Relaxed surfaces of MgCdAs4 (F222)

Miller indices refer to the conventional cell with roughly a = 11.3 Å, b = 11.2 Å, c = 4.7 Å. A slab's termination, or an adsorbate's site, needn't be the most stable one. Unless it was free, the lattice is the bulk crystal's, which may come from another functional.

A (010) slab (24 As, 6 Cd and 6 Mg atoms), relaxed in r2SCAN with the first 14 atoms held:
36
Lattice="6.0839 0 0 -2.5172 8.6068 0 0 0 31.446" pbc="T T F"
Cd 3.934 2.152 12.879
Cd -0.367 6.455 12.879
As 4.263 0.123 14.651
As 3.604 4.18 14.651
As -0.038 4.426 14.651
As -0.696 8.484 14.651
Mg 0.892 2.152 15.723
Mg 2.675 6.455 15.723
As 4.71 1.201 16.795
As 3.158 3.102 16.795
As 0.409 5.505 16.795
As -1.143 7.406 16.795
Cd 3.042 0 18.567
Cd -1.259 4.303 18.567
Cd 0.534 8.602 7.875
As 5.3 2.326 8.917
As -1.724 6.274 8.917
As 2.879 2.251 8.971
As 0.697 6.346 8.972
Mg -2.513 8.603 10.032
Mg 1.787 4.299 10.257
As 2.293 0.971 11.056
As -0.479 3.328 11.123
As 4.053 5.271 11.123
As 1.283 7.627 11.057
As 2.695 2.022 20.324
As 5.162 2.282 20.328
As -1.602 6.3 20.379
As 0.865 6.611 20.381
Mg 0.195 0.087 21.323
Mg 1.581 4.217 21.328
As 3.933 5.013 22.453
As 1.413 7.9 22.454
As 2.3 1.096 22.556
As -0.525 3.207 22.558
Cd -0.374 6.461 23.522

A (010) slab (24 As, 6 Cd and 6 Mg atoms), relaxed in r2SCAN:
36
Lattice="4.6583 0 0 0 11.2409 0 0 0 31.446" pbc="T T F"
Cd 1.165 8.431 7.791
As 1.852 1.799 8.886
As 0.477 3.822 8.886
As 3.918 7.265 9.032
As 3.069 9.596 9.032
Mg 0.121 0.308 10.108
Mg 2.208 5.312 10.108
As 2.842 1.743 11.12
As 4.145 3.877 11.12
As 0.617 7.32 11.089
As 1.712 9.541 11.089
Cd 3.494 8.431 12.839
Cd 1.165 2.81 12.925
As 1.74 7.346 14.599
As 0.589 9.516 14.599
As 4.074 1.733 14.703
As 2.913 3.888 14.703
Mg 2.314 0 15.723
Mg 0.015 5.62 15.723
As 2.913 7.353 16.743
As 4.074 9.508 16.743
As 0.589 1.725 16.847
As 1.74 3.895 16.847
Cd 1.165 8.431 18.521
Cd 3.494 2.81 18.607
As 4.145 7.364 20.326
As 2.842 9.497 20.326
As 1.712 1.7 20.357
As 0.617 3.92 20.357
Mg 2.208 5.928 21.338
Mg 0.121 10.933 21.338
As 3.069 1.645 22.414
As 3.918 3.976 22.414
As 0.477 7.419 22.56
As 1.852 9.442 22.56
Cd 1.165 2.81 23.655

A (010) slab (12 As, 3 Cd and 3 Mg atoms), relaxed in r2SCAN with the first 6 atoms held:
18
Lattice="4.6583 0 0 -2.3291 5.6204 0 0 0 29.6738" pbc="T T F"
As -0.584 1.729 12.879
As 2.913 3.891 12.879
Mg 2.329 0 13.951
As 0.584 1.729 15.023
As 1.746 3.891 15.023
Cd -1.165 2.81 16.795
As 1.78 1.786 7.161
As 0.549 3.834 7.161
Mg 0 0 8.171
As 2.894 1.711 9.329
As -0.565 3.91 9.329
Cd 1.165 2.81 11.064
As 1.771 1.742 18.632
As 0.558 3.879 18.632
Mg 0 0 19.563
As 2.967 1.699 20.765
As -0.638 3.921 20.765
Cd 1.165 2.81 22.46

A (100) slab (24 As, 6 Cd and 6 Mg atoms), relaxed in r2SCAN with the first 14 atoms held:
36
Lattice="6.147 0 0 -2.6169 8.6219 0 0 0 31.2413" pbc="T T F"
Mg 0.883 2.155 12.81
Mg 2.648 6.466 12.81
As 1.213 0.134 14.54
As 0.552 4.177 14.54
As 2.978 4.445 14.54
As 2.317 8.488 14.54
Cd 3.956 2.155 15.621
Cd -0.426 6.466 15.621
As 1.654 1.209 16.701
As 0.112 3.102 16.701
As 3.419 5.52 16.701
As 1.877 7.413 16.701
Mg 0 0 18.431
Mg 1.765 4.311 18.431
Mg 2.672 8.569 8.344
As 1.412 6.209 8.811
As 3.875 6.42 8.844
As -0.212 2.273 8.927
As 2.185 2.366 8.865
Cd 2.929 0.012 9.994
Cd 4.831 4.329 10.284
As 5.356 0.972 11.042
As -1.905 7.645 11.016
As 2.503 3.377 11.08
As 1.005 5.337 11.075
As -0.416 2 20.143
As 2.018 2.343 20.174
As 1.431 6.314 20.197
As 3.881 6.62 20.217
Cd 3.173 0.144 21.009
Cd 4.641 4.248 21.292
As 0.864 5.048 22.316
As 5.487 1.043 22.406
As 2.45 3.247 22.412
As -1.664 7.791 22.355
Mg 2.117 7.117 22.915

A (311) slab (20 As, 5 Cd and 5 Mg atoms), relaxed in r2SCAN with the first 9 atoms held:
30
Lattice="6.147 0 0 2.6476 8.5676 0 0 0 27.1286" pbc="T T F"
As 7.801 7.152 11.455
Cd 2.191 3.904 12.846
As 4.493 5.327 13.041
As 5.595 1.669 13.357
As 3.169 1.467 13.532
Mg 6.147 7.374 13.553
As 6.036 3.898 14.283
Cd 0.426 0.65 15.674
As 2.728 2.073 15.869
As 5.446 3.234 7.001
As 3.004 8.09 7.57
Cd 3.24 2.099 7.703
As 6.746 7.979 7.834
Mg 6.188 5.426 8.174
As 0.716 1.815 8.406
Cd 3.882 7.202 9.922
As 6.26 8.562 10.202
As 7.392 4.906 10.533
Mg 5.352 2.024 10.61
As 4.939 4.69 10.71
As 6.52 7.019 16.192
Mg 4.276 4.163 16.414
As 4.099 6.824 16.458
As 4.333 0.667 17.134
Cd 7.454 6.016 18.538
Mg 2.236 1.089 18.606
As 2.538 3.66 18.808
As 3.657 7.378 18.838
As 4.765 3.773 19.445
As 5.264 6.039 20.043

A (131) slab (20 As, 5 Cd and 5 Mg atoms), relaxed in r2SCAN with the first 9 atoms held:
30
Lattice="6.0839 0 0 -2.675 8.604 0 0 0 27.1938" pbc="T T F"
As 0.251 7.879 11.292
Mg 2.517 6.457 11.468
As 5.675 1.078 12.881
Cd -0.525 4.577 13.602
As -0.196 7.27 13.614
As 3.447 7.455 13.776
As 1.143 2.504 14.137
Mg 3.409 1.082 14.313
As 3.891 4.306 15.726
As 0.252 3.365 7.034
As 0.751 1.101 7.538
As 2.98 0.992 8.161
As 1.89 4.688 8.24
Cd 0.664 7.009 8.309
Mg 4.205 3.334 8.588
As -1.38 6.506 10.015
As 1.481 4.116 10.614
Cd 1.441 1.439 10.803
As -0.952 4.278 10.911
As 0.693 1.878 16.457
Cd -2.416 7.768 16.53
As 4.319 2.072 16.623
As -0.643 5.704 17.006
Mg 1.68 4.341 17.225
As 2.136 7.509 18.728
Cd -0.645 2.507 19.22
As -1.181 5.09 19.351
Mg -0.432 7.664 19.379
As 2.48 5.232 19.571
As 0.109 0.273 20.24

A (100) slab (48 As, 12 Cd and 12 Mg atoms), relaxed in r2SCAN:
72
Lattice="9.3166 0 0 0 11.3774 0 0 0 31.2413" pbc="T T F"
Mg 5.049 10.32 8.22
Mg 8.811 2.062 8.433
As 6.457 1.002 8.689
As 7.697 10.206 8.731
As 8.577 6.519 8.848
As 1.817 1.054 8.888
As 0.573 4.492 8.912
As 5.383 4.589 8.886
As 4.065 6.629 8.868
As 2.628 10.179 8.861
Cd 3.587 2.896 9.823
Cd 1.006 8.226 9.879
Cd 5.891 8.258 9.984
As 5.298 1.029 10.901
As 4.099 10.242 10.939
Cd 8.369 3.121 11.024
As 2.893 6.682 11.047
As 8.674 10.165 10.986
As 0.6 0.919 11.05
As 1.754 4.49 11.099
As 7.639 6.661 11.108
As 6.269 4.617 11.162
Mg 6.986 11.314 12.694
Mg 0.092 5.748 12.848
Mg 2.413 11.31 12.752
Mg 4.59 5.729 12.868
As 4.121 1.086 14.45
As 0.603 10.283 14.45
As 8.742 1.049 14.452
As 5.27 10.307 14.476
As 2.923 4.601 14.602
As 7.616 4.629 14.562
As 1.788 6.757 14.599
As 6.419 6.755 14.552
Cd 1.131 2.84 15.602
Cd 5.865 2.841 15.601
Cd 3.559 8.528 15.599
Cd 8.178 8.529 15.599
As 2.923 1.079 16.597
As 7.616 1.051 16.636
As 1.788 10.301 16.6
As 6.419 10.303 16.647
As 4.12 4.595 16.749
As 8.742 4.632 16.746
As 0.603 6.776 16.749
As 5.27 6.751 16.724
Mg 4.59 11.328 18.332
Mg 2.413 5.748 18.447
Mg 0.09 11.309 18.35
Mg 6.986 5.74 18.505
As 6.268 1.066 20.037
As 1.752 1.191 20.098
As 0.599 4.763 20.147
As 7.637 10.398 20.09
Cd 8.371 2.558 20.176
As 8.671 6.895 20.212
As 2.893 10.377 20.152
As 5.297 4.653 20.298
As 4.098 6.817 20.26
Cd 5.891 8.802 21.219
Cd 1.006 8.832 21.318
Cd 3.586 2.785 21.374
As 5.38 1.093 22.313
As 0.573 1.187 22.286
As 1.815 4.626 22.309
As 2.626 6.879 22.338
As 4.064 10.43 22.332
As 8.577 10.536 22.35
As 6.455 4.681 22.509
As 7.697 6.853 22.467
Mg 8.809 3.618 22.768
Mg 5.048 6.742 22.978
